Relaxed structures from a DFT study of S on O's site in HfZrO4 (P21)

They can include metastable forms and reference structures, such as a clean host or a free molecule. Learned potentials proposed many of the starting structures, and made any amorphous part.

A periodic cell (Hf16O63SZr16), relaxed in HSE06:
96
Lattice="-0.0046 0 10.5321 10.0993 0 5.2652 -0.0023 10.1551 5.266" pbc="T T T"
S 1.982 0.398 2.156
Zr 1.098 2.708 2.498
O 2.854 3.25 3.36
O 5.353 1.299 3.943
O 0.141 1.371 3.9
O 0.18 6.374 3.859
O 0.163 3.88 4.062
O 7.954 0.69 4.564
O 2.871 5.79 4.551
O 2.991 0.688 4.665
Hf 3.873 2.536 5.124
Hf 1.205 0.034 5.423
Hf 6.279 0.016 5.507
Hf 1.176 5.128 5.455
O 2.105 8.23 5.848
O 2.18 3.284 5.975
O 7.204 3.251 5.958
O 9.882 1.338 6.438
O 4.875 1.286 6.533
O 4.865 6.339 6.455
O 4.863 3.817 6.689
O 2.153 0.724 7.204
O 7.24 0.73 7.216
O 2.167 5.805 7.201
O 7.213 5.776 7.168
Zr 1.172 2.566 7.718
Zr 6.263 7.565 7.714
Zr 1.234 7.721 7.686
Zr 6.22 2.559 7.76
Zr 8.968 0.043 8.047
Zr 3.864 0.006 8.065
Zr 3.851 5.089 8.072
Zr 8.904 5.127 8.074
Zr 4.182 10.086 8.182
O 2.864 3.255 8.619
O 7.925 3.285 8.605
O 3.012 8.191 8.592
O 7.934 8.306 8.574
O 0.139 1.29 9.068
O 5.212 1.27 9.149
O 5.245 6.325 9.118
O 0.209 6.396 9.108
O 0.179 3.831 9.31
O 5.222 3.796 9.334
O 0.195 8.933 9.295
O 5.334 8.849 9.374
O 2.817 0.737 9.826
O 7.904 0.752 9.826
O 7.895 5.814 9.825
O 2.887 5.762 9.865
Hf 3.84 2.533 10.381
Hf 8.909 2.567 10.37
Hf 3.875 7.59 10.378
Hf 8.904 7.622 10.357
Hf 6.232 0.002 10.681
Hf 1.155 5.106 10.678
Hf 6.208 5.076 10.701
O 7.208 3.272 11.241
O 2.183 8.347 11.21
O 7.216 8.325 11.242
O 2.151 3.27 11.26
O 9.899 1.293 11.735
O 4.848 1.262 11.784
O 4.858 6.34 11.753
O 9.904 6.378 11.754
O 9.827 8.907 11.843
O 4.842 3.807 11.945
O 9.907 3.838 11.936
O 4.875 8.894 11.963
O 7.183 0.722 12.464
O 2.138 5.781 12.462
O 7.217 5.793 12.454
Zr 6.229 2.58 12.995
Zr 1.171 7.629 12.966
Zr 6.242 7.622 13.01
Zr 8.883 0.002 13.272
Zr 3.847 5.078 13.331
Zr 8.933 5.129 13.326
O 2.874 8.331 13.841
O 7.914 3.282 13.862
O 7.934 8.366 13.859
O 5.221 6.348 14.376
O 0.147 8.873 14.489
O 5.211 3.816 14.578
O 5.223 8.89 14.597
O 7.91 5.831 15.08
Hf 8.888 2.562 15.61
Hf 3.855 7.599 15.616
Hf 8.937 7.65 15.597
Hf 1.055 10.144 15.781
Hf 6.218 5.069 15.944
O 7.259 8.364 16.495
O 9.901 6.391 16.999
O 9.854 3.883 17.179
O 4.909 8.86 17.216
O 9.929 8.921 17.16

A periodic cell (Hf16O63SZr16, charge -2), relaxed in HSE06:
96
Lattice="-0.0046 0 10.5321 10.0993 0 5.2652 -0.0023 10.1551 5.266" pbc="T T T"
S 2.096 0.461 2.104
Zr 1.1 2.691 2.521
O 2.828 3.338 3.369
O 0.067 1.363 3.847
O 0.197 6.353 3.862
O 5.346 1.296 3.96
O 0.146 3.863 4.093
O 7.924 0.66 4.553
O 2.875 5.806 4.575
O 2.793 0.905 4.654
Hf 3.847 2.567 5.122
Hf 1.178 0.038 5.433
Hf 1.178 5.132 5.463
O 2.107 8.229 5.863
O 7.195 3.249 5.955
O 2.182 3.333 6.014
O 9.869 1.324 6.426
O 4.792 1.285 6.538
O 4.845 6.325 6.475
O 4.865 3.818 6.708
O 2.118 0.72 7.232
O 7.205 0.737 7.193
O 2.151 5.813 7.215
O 7.221 5.756 7.163
Zr 1.154 2.56 7.728
Zr 6.25 7.573 7.678
Zr 1.218 7.715 7.687
Zr 6.197 2.533 7.753
Zr 8.926 0.044 8.021
Zr 3.845 -0.001 8.053
Zr 3.829 5.083 8.109
Zr 8.901 5.124 8.085
Zr 4.123 9.943 8.409
O 8.038 8.241 8.523
O 2.837 3.251 8.63
O 7.89 3.295 8.606
O 2.999 8.144 8.61
O 0.125 1.275 9.067
O 5.186 1.252 9.119
O 5.236 6.257 9.126
O 0.196 6.386 9.111
O 0.154 3.814 9.332
O 5.615 8.646 9.301
O 0.216 8.933 9.287
O 5.2 3.761 9.36
O 2.813 0.724 9.805
O 7.864 0.763 9.806
O 7.896 5.801 9.844
O 2.861 5.76 9.872
Hf 8.902 7.615 10.348
Hf 3.833 2.51 10.402
Hf 8.878 2.556 10.365
Hf 3.943 7.667 10.379
Hf 6.194 0.007 10.697
Hf 1.163 5.089 10.69
Hf 6.185 5.074 10.705
Hf 6.15 10.107 10.738
O 7.2 3.28 11.245
O 2.203 8.39 11.247
O 2.14 3.276 11.262
O 7.264 8.301 11.284
O 4.928 1.325 11.715
O 9.893 1.298 11.715
O 4.878 6.352 11.78
O 9.9 6.378 11.761
O 9.846 8.912 11.847
O 4.819 3.829 11.959
O 9.897 3.835 11.954
O 4.926 8.864 12.01
O 7.204 0.724 12.458
O 2.142 5.798 12.465
O 7.218 5.77 12.471
Zr 6.184 2.554 12.986
Zr 1.183 7.636 12.96
Zr 6.267 7.606 13.032
Zr 3.85 5.115 13.343
Zr 8.923 5.109 13.34
O 7.895 3.268 13.859
O 2.891 8.313 13.853
O 7.958 8.365 13.871
O 5.232 6.354 14.41
O 0.185 8.859 14.497
O 5.208 3.824 14.578
O 5.237 8.886 14.594
O 7.898 5.837 15.088
Hf 8.848 2.516 15.599
Hf 3.875 7.626 15.647
Hf 8.951 7.652 15.608
Hf 1.049 10.149 15.796
Hf 6.208 5.065 15.961
O 7.285 8.385 16.492
O 9.907 6.384 17
O 9.85 3.867 17.217
O 4.895 8.866 17.183
O 9.928 8.914 17.155
Zr 8.852 10.119 18.559

A periodic cell (Hf16O63SZr16, charge -1, net moment 1 μB), relaxed in HSE06:
96
Lattice="-0.0046 0 10.5321 10.0993 0 5.2652 -0.0023 10.1551 5.266" pbc="T T T"
S 2.024 0.42 2.156
Zr 1.093 2.701 2.498
O 2.837 3.282 3.367
O 0.126 1.375 3.896
O 0.183 6.372 3.856
O 5.426 1.311 3.977
O 0.155 3.881 4.066
O 7.969 0.669 4.573
O 2.869 5.8 4.557
O 2.959 0.723 4.702
Hf 3.866 2.532 5.109
Hf 1.201 0.041 5.421
Hf 6.249 0.005 5.491
Hf 1.175 5.13 5.456
O 2.104 8.226 5.847
O 2.182 3.292 5.982
O 7.204 3.255 5.958
O 9.871 1.342 6.443
O 4.858 1.288 6.538
O 4.847 6.328 6.461
O 4.865 3.813 6.691
O 2.135 0.72 7.221
O 7.234 0.725 7.211
O 2.16 5.803 7.209
O 7.206 5.786 7.168
Zr 1.167 2.567 7.719
Zr 6.224 7.595 7.712
Zr 1.236 7.728 7.684
Zr 6.213 2.55 7.756
Zr 8.971 0.045 8.04
Zr 3.861 0.012 8.057
Zr 3.849 5.079 8.075
Zr 8.893 5.135 8.073
Zr 4.184 10.07 8.205
O 2.861 3.245 8.621
O 7.918 3.29 8.601
O 3.011 8.171 8.604
O 7.956 8.296 8.56
O 0.144 1.29 9.074
O 5.208 1.268 9.139
O 5.237 6.296 9.118
O 0.209 6.394 9.108
O 0.174 3.83 9.312
O 5.218 3.783 9.34
O 0.203 8.935 9.291
O 5.409 8.771 9.389
O 2.824 0.726 9.824
O 7.899 0.763 9.813
O 7.896 5.809 9.833
O 2.885 5.75 9.871
Hf 8.903 7.624 10.35
Hf 3.84 2.522 10.39
Hf 8.903 2.569 10.371
Hf 3.885 7.586 10.374
Hf 6.229 0.001 10.672
Hf 1.151 5.104 10.68
Hf 6.202 5.074 10.703
O 7.21 3.283 11.239
O 2.19 8.353 11.212
O 2.144 3.271 11.255
O 7.233 8.317 11.257
O 9.898 1.3 11.734
O 4.896 1.279 11.753
O 4.861 6.344 11.76
O 9.903 6.38 11.752
O 9.827 8.91 11.836
O 4.824 3.816 11.944
O 9.907 3.841 11.938
O 4.869 8.895 11.953
O 7.193 0.716 12.461
O 2.137 5.785 12.46
O 7.214 5.79 12.459
Zr 6.199 2.567 12.988
Zr 1.174 7.633 12.963
Zr 6.245 7.628 13.002
Zr 3.846 5.091 13.342
Zr 8.927 5.124 13.329
O 2.88 8.33 13.84
O 7.907 3.278 13.86
O 7.941 8.367 13.861
O 5.227 6.357 14.386
O 0.162 8.87 14.489
O 5.201 3.828 14.575
O 5.239 8.895 14.562
O 7.909 5.832 15.085
Hf 8.879 2.553 15.601
Hf 3.872 7.618 15.616
Hf 8.941 7.654 15.6
Hf 1.057 10.15 15.795
Hf 6.21 5.073 15.953
O 7.278 8.38 16.494
O 9.9 6.393 17
O 4.903 8.845 17.138
O 9.848 3.885 17.181
O 9.935 8.923 17.158
Zr 8.877 10.147 18.545

A periodic cell (Hf16O63SZr16, charge +4), relaxed in DD-RSH-CAM:
96
Lattice="-0.0046 0 10.5321 10.0993 0 5.2652 -0.0023 10.1551 5.266" pbc="T T T"
Zr 1.061 2.729 2.568
O 2.827 3.291 3.374
O 0.227 1.278 3.821
O 0.164 6.335 3.838
O 5.446 1.292 3.981
O 0.153 3.843 4.067
O 2.896 0.784 4.426
O 8.181 0.58 4.702
Hf 3.89 2.546 5.129
Hf 1.222 0.007 5.428
Hf 1.18 5.115 5.44
O 7.204 3.246 6.005
O 2.237 3.359 6.011
O 2.305 8.517 5.996
O 4.901 6.303 6.415
O 4.881 1.25 6.483
O 9.882 1.421 6.574
O 4.875 3.783 6.716
O 7.252 5.822 7.126
O 2.209 5.921 7.147
O 2.225 0.778 7.219
O 7.208 0.72 7.255
Zr 1.183 2.586 7.686
Zr 6.26 7.546 7.71
Zr 6.196 2.522 7.788
Zr 1.124 7.58 7.838
Zr 3.843 5.058 8.034
Zr 8.895 0.012 8.143
Zr 8.885 5.113 8.055
Zr 4.216 10.106 8.292
O 7.901 3.287 8.617
O 7.877 8.337 8.589
O 2.846 8.439 8.585
O 2.823 3.264 8.702
O 0.086 1.347 8.971
O 5.179 6.329 9.06
O 0.156 6.354 9.111
O 5.022 1.254 9.172
O 0.153 3.841 9.331
O 5.219 3.813 9.343
O 0.183 8.905 9.346
O 5.298 8.845 9.395
O 7.862 0.79 9.832
O 2.816 5.845 9.785
O 7.857 5.833 9.778
O 2.637 0.586 10.302
Hf 8.859 7.545 10.331
Hf 3.892 2.639 10.43
Hf 8.886 2.557 10.376
Hf 3.86 7.562 10.361
Hf 0.473 0.102 10.51
Hf 6.204 0.001 10.719
Hf 1.167 5.073 10.696
Hf 6.209 5.087 10.69
Hf 6.349 10.151 10.782
O 2.155 3.224 11.327
O 7.229 3.301 11.27
O 7.259 8.325 11.267
O 2.268 8.419 11.275
O 9.945 1.278 11.668
O 4.869 6.354 11.712
O 9.936 6.386 11.737
O 4.814 1.297 11.834
O 4.843 3.833 11.93
O 9.916 3.837 11.937
O 9.876 8.913 11.933
O 4.938 8.882 11.96
O 2.18 5.81 12.424
O 7.24 5.807 12.42
O 7.183 0.778 12.476
Zr 6.221 2.601 13
Zr 1.2 7.602 12.987
Zr 6.291 7.593 12.994
Zr 3.911 10.066 13.219
Zr 3.825 5.071 13.322
Zr 8.901 5.086 13.318
O 7.871 3.303 13.922
O 2.87 8.374 13.912
O 7.937 8.36 13.898
O 5.226 6.326 14.34
O 0.085 8.817 14.496
O 5.178 3.811 14.585
O 5.269 8.879 14.584
O 2.823 5.887 15.049
O 7.889 5.832 15.067
Hf 4.011 7.523 15.538
Hf 8.864 2.645 15.629
Hf 8.912 7.615 15.645
Hf 6.241 5.025 15.947
O 7.308 8.456 16.542
O 9.945 6.383 16.983
S 2.525 9.997 16.956
O 9.878 3.893 17.21
O 4.937 8.854 17.232
O 9.978 8.902 17.189
Zr 8.84 10.1 18.441

A periodic cell (Hf16O63SZr16, charge +3, net moment 1 μB), relaxed in DD-RSH-CAM:
96
Lattice="-0.0046 0 10.5321 10.0993 0 5.2652 -0.0023 10.1551 5.266" pbc="T T T"
O 0.069 1.314 1.192
Zr 1.122 2.902 2.437
S 1.889 0.614 2.871
O 2.852 3.321 3.405
O 0.218 1.28 3.837
O 0.147 6.349 3.846
O 5.204 1.271 3.897
O 0.143 3.858 4.051
O 2.666 0.644 4.293
O 7.931 0.723 4.57
Hf 3.923 2.629 5.138
Hf 1.19 5.096 5.442
Hf 6.261 0.011 5.492
O 7.22 3.249 5.957
O 2.211 3.306 5.984
O 2.262 8.495 6.024
O 4.892 6.315 6.429
O 4.844 1.269 6.456
O 4.867 3.805 6.664
O 2.214 0.76 7.106
O 7.246 5.783 7.125
O 2.211 5.877 7.144
O 7.278 0.779 7.178
Zr 1.179 2.55 7.723
Zr 6.238 2.561 7.737
Zr 6.319 7.509 7.715
Zr 1.229 7.648 7.727
Zr 3.86 5.09 8.05
Zr 4.255 9.972 8.03
Zr 8.888 5.118 8.072
O 2.844 3.297 8.62
O 7.907 3.3 8.623
O 2.994 8.295 8.593
O 7.924 8.316 8.609
O 0.142 1.244 9.046
O 5.215 1.265 9.102
O 0.18 6.343 9.067
O 5.221 6.332 9.096
O 0.172 3.796 9.304
O 5.219 3.808 9.315
O 5.328 8.867 9.342
O 0.157 8.871 9.363
O 7.942 0.775 9.809
O 2.844 5.837 9.802
O 7.856 5.841 9.785
O 2.799 0.786 9.863
Hf 3.86 2.543 10.346
Hf 8.873 2.58 10.384
Hf 3.867 7.583 10.361
Hf 8.886 7.588 10.382
Hf 1.152 5.11 10.628
Hf 6.2 5.069 10.692
Hf 1.05 10.051 10.875
O 2.198 3.322 11.267
O 7.236 3.285 11.266
O 2.204 8.344 11.269
O 7.254 8.391 11.276
O 4.822 1.214 11.735
O 9.856 1.268 11.739
O 4.858 6.335 11.726
O 9.944 6.363 11.725
O 4.87 3.786 11.95
O 9.93 3.812 11.933
O 9.929 8.899 11.923
O 4.878 8.894 11.964
O 7.243 5.83 12.411
O 7.145 0.711 12.47
O 2.132 5.744 12.45
Zr 6.22 2.547 13.004
Zr 1.193 7.55 13.02
Zr 6.224 7.601 12.992
Zr 3.855 5.077 13.31
Zr 8.913 5.079 13.295
Zr 3.87 10.148 13.339
Zr 8.891 10.107 13.311
O 7.9 3.267 13.883
O 2.814 8.406 13.912
O 7.888 8.395 13.879
O 5.203 6.343 14.347
O 5.216 3.819 14.579
O 0.127 8.854 14.571
O 5.205 8.883 14.597
O 7.893 5.832 15.032
O 2.816 5.88 15.042
Hf 8.915 2.531 15.606
Hf 3.867 7.589 15.617
Hf 8.907 7.572 15.602
Hf 1.094 10.081 15.787
Hf 6.239 5.059 15.921
Hf 6.27 10.133 15.914
O 7.314 8.384 16.51
O 9.931 6.382 16.971
O 9.812 3.893 17.138
O 5.007 8.797 17.182
O 9.935 8.875 17.275
Zr 8.833 10.143 18.586

A periodic cell (Hf16O63SZr16, charge +2), relaxed in DD-RSH-CAM:
96
Lattice="-0.0046 0 10.5321 10.0993 0 5.2652 -0.0023 10.1551 5.266" pbc="T T T"
S 2.378 0.755 1.714
Zr 1.079 2.769 2.51
O 2.799 3.367 3.408
O 0.214 1.316 3.804
O 0.154 6.327 3.806
O 5.401 1.275 3.929
O 0.132 3.855 4.075
O 2.903 0.748 4.445
O 8.013 0.668 4.571
Hf 3.875 2.54 5.093
Hf 1.222 0.011 5.417
Hf 1.187 5.101 5.432
O 2.096 8.296 5.912
O 7.223 3.249 5.967
O 2.229 3.313 6.006
O 4.889 1.248 6.44
O 4.865 6.323 6.412
O 9.867 1.317 6.468
O 4.877 3.786 6.689
O 7.224 5.788 7.122
O 7.212 0.726 7.225
O 2.238 0.774 7.216
O 2.194 5.826 7.172
Zr 6.211 2.53 7.746
Zr 1.192 2.557 7.718
Zr 6.265 7.532 7.688
Zr 1.238 7.644 7.707
Zr 3.855 5.053 8.035
Zr 8.882 5.103 8.038
Zr 8.929 0.041 8.086
Zr 4.254 10.045 8.248
O 7.907 3.275 8.595
O 2.937 8.333 8.612
O 7.887 8.312 8.571
O 2.852 3.242 8.689
O 0.184 1.226 9.053
O 5.012 1.26 9.121
O 5.205 6.312 9.064
O 0.176 6.372 9.074
O 0.178 3.809 9.324
O 5.248 3.806 9.331
O 0.214 8.932 9.3
O 5.334 8.806 9.414
O 7.876 0.792 9.802
O 2.849 5.817 9.792
O 7.858 5.818 9.764
Hf 8.854 7.527 10.335
Hf 8.91 2.549 10.367
Hf 3.909 2.657 10.444
Hf 3.862 7.548 10.358
O 2.64 0.869 10.616
Hf 1.163 5.111 10.666
Hf 6.221 5.081 10.692
Hf 6.339 10.145 10.754
O 7.257 3.31 11.252
O 2.209 3.422 11.325
O 7.264 8.328 11.265
O 2.265 8.427 11.262
O 9.956 1.28 11.688
O 4.888 6.337 11.717
O 9.925 6.35 11.712
O 4.966 1.301 11.754
O 4.875 3.825 11.946
O 9.937 3.817 11.945
O 9.845 8.891 11.927
O 4.937 8.855 11.964
O 7.245 0.745 12.443
O 7.26 5.814 12.418
O 2.195 5.894 12.41
Zr 6.262 2.567 12.983
Zr 1.178 7.614 12.972
Zr 6.28 7.577 13.024
Zr 3.941 10.076 13.187
Zr 3.828 5.093 13.321
Zr 8.94 5.088 13.311
O 7.921 3.28 13.879
O 7.919 8.401 13.888
O 2.792 8.496 13.927
O 5.189 6.342 14.343
O 0.062 8.789 14.499
O 5.194 3.801 14.57
O 5.208 8.884 14.594
O 2.816 5.883 15.037
O 7.878 5.854 15.039
Hf 8.896 2.551 15.607
Hf 3.83 7.612 15.617
Hf 8.934 7.63 15.59
Hf 0.802 10.017 15.847
Hf 6.218 5.052 15.917
Hf 6.228 10.135 15.947
O 7.283 8.392 16.503
O 9.92 6.387 16.966
O 9.87 3.882 17.183
O 4.918 8.864 17.227
O 9.968 8.907 17.17
Zr 8.88 10.12 18.504

A periodic cell (Hf16O63SZr16, charge +1, net moment 1 μB), relaxed in DD-RSH-CAM:
96
Lattice="-0.0046 0 10.5321 10.0993 0 5.2652 -0.0023 10.1551 5.266" pbc="T T T"
S 2.098 0.517 2.27
Zr 1.076 2.767 2.508
O 2.816 3.319 3.396
O 0.129 1.361 3.849
O 0.159 6.365 3.838
O 5.342 1.29 3.931
O 0.136 3.876 4.076
O 2.897 0.691 4.519
O 2.842 5.831 4.532
O 7.947 0.699 4.564
Hf 3.876 2.557 5.114
Hf 6.286 0.007 5.517
Hf 1.183 5.107 5.453
O 2.148 8.309 5.908
O 2.199 3.295 5.99
O 7.213 3.258 5.966
O 9.937 1.326 6.429
O 4.883 6.322 6.431
O 4.857 1.271 6.488
O 4.865 3.804 6.69
O 7.232 5.783 7.139
O 2.192 0.748 7.163
O 7.249 0.765 7.205
O 2.189 5.831 7.179
Zr 1.174 2.55 7.723
Zr 6.291 7.523 7.716
Zr 1.242 7.678 7.704
Zr 6.211 2.554 7.757
Zr 8.943 0.028 8.049
Zr 3.85 5.071 8.065
Zr 8.892 5.123 8.074
Zr 4.285 10.044 8.151
O 2.841 3.268 8.637
O 7.893 3.309 8.618
O 2.997 8.238 8.596
O 7.925 8.316 8.588
O 0.138 1.258 9.05
O 5.184 1.259 9.123
O 5.223 6.311 9.092
O 0.189 6.374 9.084
O 0.161 3.812 9.325
O 5.201 3.79 9.342
O 0.191 8.925 9.3
O 5.334 8.832 9.406
O 7.895 0.769 9.813
O 2.859 5.79 9.834
O 7.862 5.845 9.797
O 2.785 0.743 9.893
Hf 3.831 2.522 10.384
Hf 8.896 2.553 10.368
Hf 3.862 7.574 10.371
Hf 8.894 7.601 10.367
Hf 1.154 5.094 10.67
Hf 6.202 5.065 10.695
Hf 1.158 10.152 10.718
O 2.201 8.368 11.229
O 2.164 3.297 11.285
O 7.227 3.291 11.256
O 7.25 8.359 11.274
O 9.907 1.283 11.715
O 4.872 6.336 11.73
O 9.926 6.367 11.73
O 4.885 1.247 11.76
O 9.874 8.904 11.887
O 4.851 3.796 11.956
O 9.925 3.822 11.952
O 4.891 8.891 11.996
O 2.153 5.805 12.441
O 7.239 5.816 12.429
O 7.198 0.732 12.459
Zr 6.237 2.572 12.987
Zr 1.177 7.606 12.973
Zr 6.243 7.605 13.011
Zr 3.837 5.077 13.32
Zr 8.925 5.104 13.313
Zr 3.858 10.14 13.336
O 7.894 3.296 13.877
O 2.843 8.364 13.868
O 7.91 8.4 13.879
O 5.203 6.336 14.35
O 0.132 8.864 14.526
O 5.189 3.81 14.584
O 5.204 8.878 14.619
O 7.889 5.849 15.053
Hf 8.885 2.54 15.61
Hf 3.851 7.583 15.616
Hf 8.93 7.625 15.591
Hf 1.028 10.11 15.809
Hf 6.222 5.053 15.927
Hf 6.247 10.134 15.937
O 7.295 8.376 16.512
O 9.918 6.39 16.976
O 9.847 3.887 17.192
O 4.965 8.828 17.226
O 9.945 8.911 17.187
Zr 8.868 10.139 18.546

A periodic cell (Hf16O63SZr16), relaxed in DD-RSH-CAM:
96
Lattice="-0.0046 0 10.5321 10.0993 0 5.2652 -0.0023 10.1551 5.266" pbc="T T T"
S 2.009 0.425 2.151
Zr 1.093 2.708 2.507
O 2.83 3.281 3.381
O 0.162 6.362 3.835
O 5.34 1.286 3.922
O 0.115 1.369 3.873
O 0.145 3.87 4.078
O 7.933 0.71 4.549
O 2.852 5.809 4.534
O 2.981 0.703 4.666
Hf 3.87 2.525 5.129
Hf 1.211 0.02 5.422
Hf 6.282 0.007 5.508
Hf 1.182 5.109 5.454
O 2.118 8.245 5.859
O 2.198 3.3 5.995
O 7.222 3.272 5.974
O 9.891 1.333 6.414
O 4.883 6.333 6.434
O 4.892 1.28 6.516
O 4.881 3.811 6.712
O 7.236 5.8 7.148
O 2.173 0.745 7.192
O 7.259 0.754 7.2
O 2.188 5.827 7.185
Zr 1.176 2.549 7.724
Zr 6.272 7.548 7.718
Zr 1.238 7.71 7.682
Zr 6.22 2.546 7.764
Zr 8.967 0.03 8.039
Zr 3.848 5.073 8.07
Zr 8.895 5.117 8.074
Zr 4.178 10.069 8.185
O 2.843 3.277 8.636
O 7.899 3.31 8.622
O 2.995 8.207 8.609
O 7.91 8.33 8.591
O 0.127 1.271 9.051
O 5.198 1.263 9.132
O 5.228 6.316 9.095
O 0.193 6.388 9.082
O 0.161 3.821 9.33
O 0.189 8.931 9.301
O 5.202 3.786 9.356
O 5.311 8.844 9.397
O 2.801 0.757 9.806
O 7.883 0.771 9.808
O 2.87 5.778 9.848
O 7.872 5.837 9.807
Hf 3.833 2.517 10.388
Hf 8.905 2.548 10.371
Hf 3.866 7.573 10.379
Hf 8.9 7.608 10.361
Hf 1.16 5.094 10.675
Hf 6.211 5.064 10.698
O 2.2 8.364 11.228
O 2.167 3.295 11.281
O 7.227 3.293 11.256
O 7.234 8.347 11.256
O 9.92 1.284 11.715
O 4.876 6.332 11.732
O 9.922 6.362 11.73
O 4.872 1.252 11.768
O 9.839 8.892 11.857
O 4.858 3.799 11.967
O 9.925 3.825 11.958
O 4.891 8.887 11.988
O 7.212 0.747 12.446
O 2.161 5.807 12.445
O 7.241 5.818 12.437
Zr 6.234 2.568 12.995
Zr 1.171 7.617 12.968
Zr 6.245 7.609 13.01
Zr 3.845 5.066 13.329
Zr 8.932 5.114 13.321
Zr 3.86 10.15 13.329
O 7.891 3.306 13.878
O 2.848 8.358 13.855
O 7.912 8.392 13.873
O 5.204 6.34 14.352
O 0.127 8.859 14.505
O 5.195 3.808 14.598
O 5.205 8.883 14.619
O 7.893 5.854 15.061
Hf 8.883 2.547 15.609
Hf 3.85 7.586 15.614
Hf 8.938 7.641 15.592
Hf 1.058 10.133 15.778
Hf 6.223 5.059 15.939
Hf 6.235 10.144 15.948
O 7.284 8.384 16.51
O 9.92 6.386 16.975
O 9.867 3.881 17.204
O 4.935 8.85 17.245
O 9.944 8.913 17.177
Zr 8.878 10.141 18.536

A periodic cell (Hf16O63SZr16, charge -2), relaxed in DD-RSH-CAM:
96
Lattice="-0.0046 0 10.5321 10.0993 0 5.2652 -0.0023 10.1551 5.266" pbc="T T T"
S 2.129 0.499 2.08
Zr 1.1 2.697 2.532
O 2.807 3.367 3.39
O 0.049 1.363 3.819
O 0.181 6.343 3.847
O 5.324 1.281 3.946
O 0.13 3.855 4.108
O 7.91 0.673 4.537
O 2.777 0.921 4.646
O 2.865 5.826 4.566
Hf 3.847 2.561 5.127
Hf 1.187 0.021 5.437
Hf 1.185 5.118 5.46
O 2.117 8.243 5.876
O 2.194 3.342 6.028
O 7.207 3.261 5.966
O 9.876 1.316 6.406
O 4.809 1.284 6.524
O 4.861 6.326 6.462
O 4.877 3.817 6.725
O 2.136 0.734 7.218
O 7.22 0.752 7.181
O 2.167 5.825 7.203
O 7.235 5.772 7.154
Zr 1.158 2.548 7.731
Zr 6.253 7.568 7.684
Zr 1.216 7.698 7.686
Zr 6.197 2.526 7.755
Zr 8.925 0.037 8.013
Zr 3.825 5.074 8.11
Zr 8.892 5.113 8.086
Zr 4.108 9.923 8.432
O 8.024 8.256 8.535
O 2.819 3.268 8.638
O 7.871 3.309 8.618
O 2.976 8.145 8.625
O 5.173 1.246 9.094
O 0.116 1.26 9.051
O 5.222 6.249 9.114
O 0.179 6.379 9.094
O 0.139 3.805 9.349
O 5.603 8.635 9.308
O 0.208 8.931 9.291
O 5.185 3.755 9.375
O 2.799 0.741 9.781
O 7.851 0.774 9.794
O 7.881 5.816 9.833
O 2.848 5.764 9.861
Hf 3.826 2.502 10.4
Hf 8.873 2.54 10.364
Hf 8.898 7.604 10.351
Hf 3.936 7.657 10.384
Hf 1.167 5.079 10.692
Hf 6.187 5.066 10.704
Hf 6.158 10.101 10.74
O 2.153 3.296 11.278
O 7.218 3.298 11.259
O 7.275 8.319 11.292
O 2.206 8.392 11.266
O 4.967 1.342 11.674
O 9.912 1.292 11.696
O 9.916 6.367 11.744
O 4.893 6.348 11.771
O 9.859 8.905 11.86
O 4.837 3.828 11.98
O 9.913 3.827 11.974
O 4.941 8.86 12.024
O 7.226 0.741 12.446
O 2.16 5.815 12.457
O 7.238 5.791 12.459
Zr 6.189 2.543 12.984
Zr 1.181 7.625 12.967
Zr 6.271 7.596 13.033
Zr 3.849 5.106 13.343
Zr 8.92 5.096 13.338
Zr 3.842 10.147 13.314
O 7.878 3.283 13.868
O 2.872 8.334 13.865
O 7.941 8.383 13.883
O 5.221 6.348 14.394
O 0.172 8.849 14.509
O 5.197 3.816 14.594
O 5.22 8.882 14.611
O 7.885 5.85 15.075
Hf 8.842 2.501 15.597
Hf 3.87 7.62 15.649
Hf 8.948 7.644 15.607
Hf 1.051 10.14 15.791
Hf 6.212 5.059 15.961
Hf 6.197 10.151 15.96
O 7.297 8.391 16.505
O 9.922 6.381 16.986
O 9.864 3.866 17.24
O 4.913 8.864 17.207
O 9.935 8.907 17.168
Zr 8.85 10.107 18.555
